Relaxed point defects in OC35Al2Si34 (Pmm2)

Each is one defect in a periodic cell, named by the atoms that it adds and removes. Nearby atoms may have rearranged, and its site needn't be the most stable one. Unless it was free, the lattice is the bulk crystal's, which may come from another functional.

Al in place of one Si atom (Al9C140O4Si135, charge -1), relaxed in r2SCAN:
288
Lattice="-9.2519 0 8.7316 -9.2519 0 -8.7316 0 -18.5159 0" pbc="T T T"
C -9.252 -15.438 -8.701
C -9.252 -12.343 -8.725
C -9.252 -9.258 -8.729
C -9.252 -6.174 -8.729
C -9.252 -3.077 -8.706
C -10.853 -16.919 -6.565
C -7.652 -16.919 -6.565
C -10.796 -13.867 -6.546
C -7.709 -13.867 -6.546
C -10.794 -10.794 -6.546
C -7.711 -10.794 -6.546
C -10.794 -7.721 -6.547
C -7.711 -7.721 -6.547
C -10.794 -4.651 -6.548
C -7.711 -4.651 -6.548
C -10.774 -1.602 -6.514
C -7.731 -1.602 -6.514
Si -12.348 -16.968 -5.494
Si -6.157 -16.968 -5.494
Al -9.252 -16.911 -5.502
Si -12.332 -13.885 -5.456
Si -6.172 -13.885 -5.455
Si -12.335 -10.799 -5.454
Si -9.252 -10.796 -5.453
Si -6.17 -10.799 -5.454
Si -12.335 -7.719 -5.454
Si -9.252 -7.719 -5.455
Si -6.169 -7.719 -5.454
Si -12.335 -4.637 -5.455
Si -9.252 -4.643 -5.457
Si -6.17 -4.637 -5.455
Si -9.252 -1.637 -5.498
Si -12.345 -1.545 -5.474
Si -6.16 -1.545 -5.474
Si -9.252 -13.884 -5.443
C -12.337 -15.421 -4.368
C -6.167 -15.421 -4.368
C -12.336 -12.335 -4.364
C -9.252 -12.325 -4.36
C -6.169 -12.335 -4.363
C -12.336 -9.257 -4.361
C -9.252 -9.254 -4.361
C -6.169 -9.257 -4.361
C -12.336 -6.18 -4.362
C -9.252 -6.179 -4.361
C -6.168 -6.18 -4.362
C -12.336 -3.099 -4.369
C -6.168 -3.099 -4.369
O -9.252 -0.116 -4.446
C -12.377 -0.001 -4.447
C -6.128 -0.001 -4.447
C -9.252 -15.366 -4.295
C -9.252 -3.098 -4.34
Si -13.871 -15.419 -3.287
Si -10.791 -15.4 -3.269
Si -7.713 -15.4 -3.269
Si -4.634 -15.419 -3.287
Si -13.875 -12.341 -3.272
Si -10.794 -12.332 -3.27
Si -7.71 -12.332 -3.27
Si -4.63 -12.341 -3.272
Si -13.878 -9.26 -3.271
Si -10.794 -9.258 -3.27
Si -7.71 -9.258 -3.27
Si -4.627 -9.26 -3.27
Si -13.878 -6.177 -3.27
Si -10.796 -6.185 -3.271
Si -7.709 -6.185 -3.271
Si -4.627 -6.177 -3.27
Si -13.875 -3.098 -3.285
Si -10.803 -3.109 -3.264
Si -7.702 -3.109 -3.264
Si -4.63 -3.097 -3.286
Si -13.873 0.001 -3.327
Al -10.831 -0.012 -3.285
Al -7.675 -0.012 -3.285
Si -4.632 0.001 -3.327
C -13.875 -16.958 -2.224
C -4.629 -16.958 -2.224
C -10.775 -16.921 -2.159
C -7.73 -16.921 -2.158
C -13.875 -13.876 -2.184
C -10.802 -13.857 -2.17
C -7.703 -13.857 -2.17
C -4.63 -13.876 -2.184
C -13.879 -10.797 -2.179
C -10.795 -10.791 -2.176
C -7.71 -10.791 -2.176
C -4.626 -10.797 -2.179
C -13.879 -7.719 -2.18
C -10.795 -7.721 -2.177
C -7.71 -7.721 -2.177
C -4.626 -7.719 -2.18
C -10.796 -4.654 -2.179
C -7.709 -4.654 -2.178
C -13.879 -4.638 -2.181
C -4.626 -4.638 -2.181
C -13.875 -1.563 -2.225
C -4.63 -1.563 -2.225
C -10.78 -1.608 -2.147
C -7.725 -1.608 -2.147
Si -9.252 -16.872 -1.166
Si -9.252 -1.646 -1.158
Si -15.403 -16.967 -1.107
Si -12.342 -16.969 -1.115
Si -6.163 -16.969 -1.115
Si -3.102 -16.967 -1.107
Si -15.413 -13.881 -1.092
Si -12.336 -13.876 -1.088
Si -9.252 -13.874 -1.094
Si -6.169 -13.876 -1.088
Si -3.092 -13.881 -1.092
Si -15.42 -10.801 -1.086
Si -12.338 -10.799 -1.087
Si -9.252 -10.797 -1.088
Si -6.167 -10.799 -1.087
Si -3.085 -10.801 -1.086
Si -15.42 -7.719 -1.088
Si -12.338 -7.719 -1.088
Si -9.252 -7.718 -1.089
Si -6.167 -7.719 -1.087
Si -3.085 -7.719 -1.088
Si -15.42 -4.635 -1.087
Si -12.338 -4.638 -1.088
Si -9.252 -4.642 -1.092
Si -6.167 -4.638 -1.088
Si -3.085 -4.635 -1.087
Si -12.347 -1.551 -1.109
Si -6.158 -1.551 -1.109
Si -15.403 -1.548 -1.111
Si -3.102 -1.548 -1.111
C -15.371 -0.008 -0.09
C -12.372 -0.002 -0.084
O -9.252 -0.005 -0.129
C -6.133 -0.002 -0.083
C -3.134 -0.008 -0.09
C -15.409 -15.413 -0.014
C -12.333 -15.421 -0.006
C -9.252 -15.438 0.024
C -6.172 -15.421 -0.006
C -3.096 -15.413 -0.014
C -15.419 -12.338 0.004
C -12.338 -12.334 0.008
C -9.252 -12.338 0.009
C -6.167 -12.334 0.008
C -3.086 -12.338 0.004
C -15.421 -9.258 0.003
C -12.337 -9.257 0.005
C -9.252 -9.256 0.007
C -6.168 -9.257 0.005
C -3.084 -9.258 0.003
C -15.421 -6.179 0.003
C -12.338 -6.18 0.005
C -9.252 -6.176 0.008
C -6.167 -6.18 0.005
C -3.084 -6.179 0.003
C -15.42 -3.095 -0.002
C -12.339 -3.098 0
C -9.252 -3.082 0.028
C -6.166 -3.098 0
C -3.085 -3.095 -0.002
Si -13.874 -18.513 1.04
Si -4.631 -18.513 1.04
Al -16.904 -18.508 1.092
Al -1.602 -18.508 1.094
Si -16.939 -15.428 1.108
Si -13.875 -15.423 1.079
Si -10.804 -15.414 1.1
Si -7.7 -15.414 1.1
Si -4.63 -15.423 1.079
Si -1.566 -15.427 1.108
Si -16.961 -12.341 1.099
Si -13.879 -12.341 1.098
Si -10.797 -12.335 1.097
Si -7.708 -12.335 1.097
Si -4.626 -12.341 1.098
Si -1.544 -12.341 1.099
Si -16.962 -9.261 1.095
Si -13.88 -9.26 1.096
Si -10.796 -9.259 1.096
Si -7.709 -9.259 1.096
Si -4.625 -9.26 1.096
Si -1.543 -9.261 1.095
Si -16.961 -6.182 1.095
Si -13.88 -6.177 1.096
Si -10.798 -6.182 1.096
Si -7.707 -6.182 1.096
Si -4.625 -6.177 1.096
Si -1.544 -6.182 1.095
Si -16.953 -3.099 1.107
Si -13.879 -3.096 1.083
Si -10.806 -3.104 1.103
Si -7.698 -3.104 1.103
Si -4.625 -3.096 1.083
Si -1.552 -3.099 1.107
Al -10.837 0.002 1.086
Al -7.668 0.002 1.086
C -13.857 -16.959 2.144
C -4.648 -16.959 2.144
C -13.878 -1.56 2.144
C -4.627 -1.56 2.144
C -10.772 -16.919 2.215
C -7.732 -16.919 2.215
C -13.877 -13.88 2.185
C -10.794 -13.869 2.186
C -7.71 -13.869 2.186
C -4.628 -13.88 2.185
C -13.879 -10.797 2.188
C -10.794 -10.795 2.188
C -7.71 -10.795 2.188
C -4.626 -10.797 2.188
C -13.879 -7.719 2.187
C -10.795 -7.72 2.188
C -7.71 -7.72 2.188
C -4.626 -7.719 2.187
C -13.879 -4.638 2.186
C -10.795 -4.649 2.186
C -7.709 -4.649 2.186
C -4.626 -4.638 2.186
C -10.777 -1.598 2.215
C -7.728 -1.598 2.215
Si -9.252 -16.872 3.209
Si -9.252 -1.641 3.209
Si -12.344 -16.968 3.256
Si -6.161 -16.968 3.256
Si -12.339 -13.882 3.277
Si -9.252 -13.88 3.274
Si -6.166 -13.882 3.277
Si -12.338 -10.8 3.279
Si -9.252 -10.801 3.278
Si -6.167 -10.8 3.279
Si -12.338 -7.719 3.279
Si -9.252 -7.718 3.277
Si -6.167 -7.719 3.279
Si -12.338 -4.636 3.278
Si -9.252 -4.638 3.273
Si -6.167 -4.636 3.278
Si -12.35 -1.546 3.258
Si -6.155 -1.546 3.258
O -9.252 -0.001 4.239
C -12.374 -0.001 4.287
C -6.131 0 4.287
C -12.337 -15.423 4.365
C -9.252 -15.439 4.396
C -6.168 -15.423 4.365
C -12.336 -12.338 4.37
C -9.252 -12.343 4.372
C -6.169 -12.338 4.37
C -12.336 -9.258 4.37
C -9.252 -9.258 4.371
C -6.169 -9.258 4.37
C -12.336 -6.179 4.369
C -9.252 -6.174 4.371
C -6.168 -6.179 4.369
C -12.337 -3.095 4.364
C -9.252 -3.079 4.391
C -6.168 -3.095 4.364
Si -10.808 -15.413 5.472
Si -7.697 -15.413 5.472
Si -10.797 -12.338 5.463
Si -7.708 -12.338 5.463
Si -10.795 -9.26 5.462
Si -7.71 -9.26 5.462
Si -10.797 -6.181 5.462
Si -7.708 -6.181 5.462
Si -10.806 -3.101 5.47
Si -7.699 -3.101 5.47
Al -10.84 0.002 5.458
Al -7.665 0.002 5.458
C -10.777 -16.918 6.583
C -7.728 -16.918 6.583
C -10.796 -13.868 6.554
C -7.709 -13.868 6.554
C -10.794 -10.797 6.553
C -7.71 -10.797 6.553
C -10.794 -7.721 6.551
C -7.711 -7.721 6.551
C -10.795 -4.648 6.551
C -7.71 -4.648 6.551
C -10.777 -1.599 6.582
C -7.728 -1.599 6.582
Si -9.252 -16.872 7.585
Si -9.252 -13.884 7.647
Si -9.252 -10.804 7.645
Si -9.252 -7.718 7.642
Si -9.252 -4.635 7.641
Si -9.252 -1.633 7.582
O -9.251 -0.005 8.598
